Relaxed point defects in Si2AlS (P-3m1)

Each is one defect in a periodic cell, named by the atoms that it adds and removes. Nearby atoms may have rearranged, and its site needn't be the most stable one. Unless it was free, the lattice is the bulk crystal's, which may come from another functional.

One S vacancy (Al32S31Si64), relaxed in HSE06:
127
Lattice="7.4887 6.4854 0 22.4661 6.4854 0 1.8722 -3.2427 -29.5224" pbc="T T T"
Si 7.489 0 -28.358
Si 11.233 0 -28.358
Si 9.361 3.243 -28.358
Si 13.105 3.242 -28.358
Si 16.85 3.242 -28.358
Si 20.594 3.242 -28.358
Si 22.466 6.485 -28.358
Si 26.211 6.486 -28.358
Si 5.616 -1.081 -27.531
Si 11.233 2.161 -27.531
Si 14.977 2.161 -27.53
Si 18.722 2.162 -27.53
Si 16.849 5.404 -27.531
Si 20.594 5.404 -27.531
Si 24.338 5.404 -27.53
Si 29.955 8.647 -27.531
Si 5.616 -1.08 -25.18
Si 7.489 2.162 -25.18
Si 11.233 2.163 -25.18
Si 14.977 2.163 -25.18
Si 16.85 5.405 -25.18
Si 20.594 5.405 -25.18
Si 24.338 5.405 -25.18
Si 26.211 8.648 -25.18
Si 9.361 1.081 -24.348
Si 13.105 1.081 -24.348
Si 11.233 4.324 -24.348
Si 14.977 4.324 -24.348
Si 18.721 4.324 -24.348
Si 22.466 4.324 -24.348
Si 24.338 7.567 -24.348
Si 28.082 7.567 -24.348
Al 5.616 1.081 -21.915
Al 9.36 1.081 -21.915
Al 13.104 1.081 -21.915
Al 11.233 4.324 -21.915
Al 14.977 4.324 -21.915
Al 18.721 4.324 -21.915
Al 22.465 4.324 -21.915
Al 24.338 7.567 -21.916
S 7.488 0.001 -20.973
S 9.36 3.243 -20.974
S 13.105 3.243 -20.973
S 16.849 3.243 -20.974
S 18.721 6.486 -20.973
S 22.465 6.486 -20.974
S 26.21 6.486 -20.974
S 28.082 9.729 -20.973
S 11.242 4.316 -16.983
S 14.979 4.334 -16.957
S 18.72 4.334 -16.958
S 22.457 4.316 -16.983
S 24.338 7.574 -16.975
S 5.604 1.076 -16.93
S 9.361 1.089 -16.913
S 20.606 7.562 -16.93
Al 3.719 -0.02 -16.018
Al 13.116 3.248 -15.991
Al 9.361 3.275 -16.015
Al 16.85 3.252 -15.997
Al 14.969 6.485 -15.975
Al 18.73 6.485 -15.975
Al 22.491 6.465 -16.018
Al 28.072 9.733 -15.992
Al 3.629 -0.08 -13.445
Al 13.107 3.24 -13.425
Al 16.85 3.231 -13.43
Al 9.361 3.409 -13.444
Al 22.582 6.405 -13.445
Al 14.97 6.503 -13.411
Al 18.729 6.503 -13.411
Al 28.08 9.726 -13.425
S 7.514 2.213 -12.496
S 11.207 2.213 -12.495
S 13.064 5.407 -12.485
S 16.849 5.404 -12.469
S 20.635 5.407 -12.485
S 22.486 8.598 -12.503
S 26.191 8.599 -12.502
S 3.743 -0.003 -8.572
S 5.617 3.241 -8.573
S 9.362 3.244 -8.571
S 13.107 3.241 -8.573
S 14.978 6.484 -8.573
S 18.723 6.484 -8.573
S 22.47 6.482 -8.572
S 24.339 9.727 -8.573
Al 7.489 2.16 -7.631
Al 9.362 5.403 -7.623
Al 13.106 5.402 -7.631
Al 16.85 5.403 -7.631
Al 20.595 5.402 -7.631
Al 18.724 8.646 -7.631
Al 22.468 8.646 -7.631
Al 26.21 8.646 -7.631
Si 3.745 2.16 -5.198
Si 7.489 2.16 -5.198
Si 9.361 5.403 -5.193
Si 13.105 5.403 -5.198
Si 16.85 5.403 -5.198
Si 20.595 5.403 -5.198
Si 18.722 8.646 -5.198
Si 22.467 8.645 -5.198
Si 5.617 1.079 -4.365
Si 7.488 4.321 -4.364
Si 11.234 4.321 -4.364
Si 14.977 4.322 -4.366
Si 16.85 7.564 -4.365
Si 20.594 7.565 -4.365
Si 24.338 7.565 -4.364
Si 26.211 10.807 -4.366
Si 1.872 1.081 -2.014
Si 7.489 4.323 -2.014
Si 11.234 4.323 -2.014
Si 14.978 4.323 -2.015
Si 13.106 7.566 -2.015
Si 16.85 7.566 -2.015
Si 20.594 7.566 -2.015
Si 26.211 10.808 -2.015
Si 5.616 3.242 -1.187
Si 9.361 3.242 -1.187
Si 11.233 6.485 -1.187
Si 14.977 6.484 -1.187
Si 18.722 6.484 -1.187
Si 22.466 6.485 -1.187
Si 20.594 9.727 -1.187
Si 24.338 9.728 -1.187
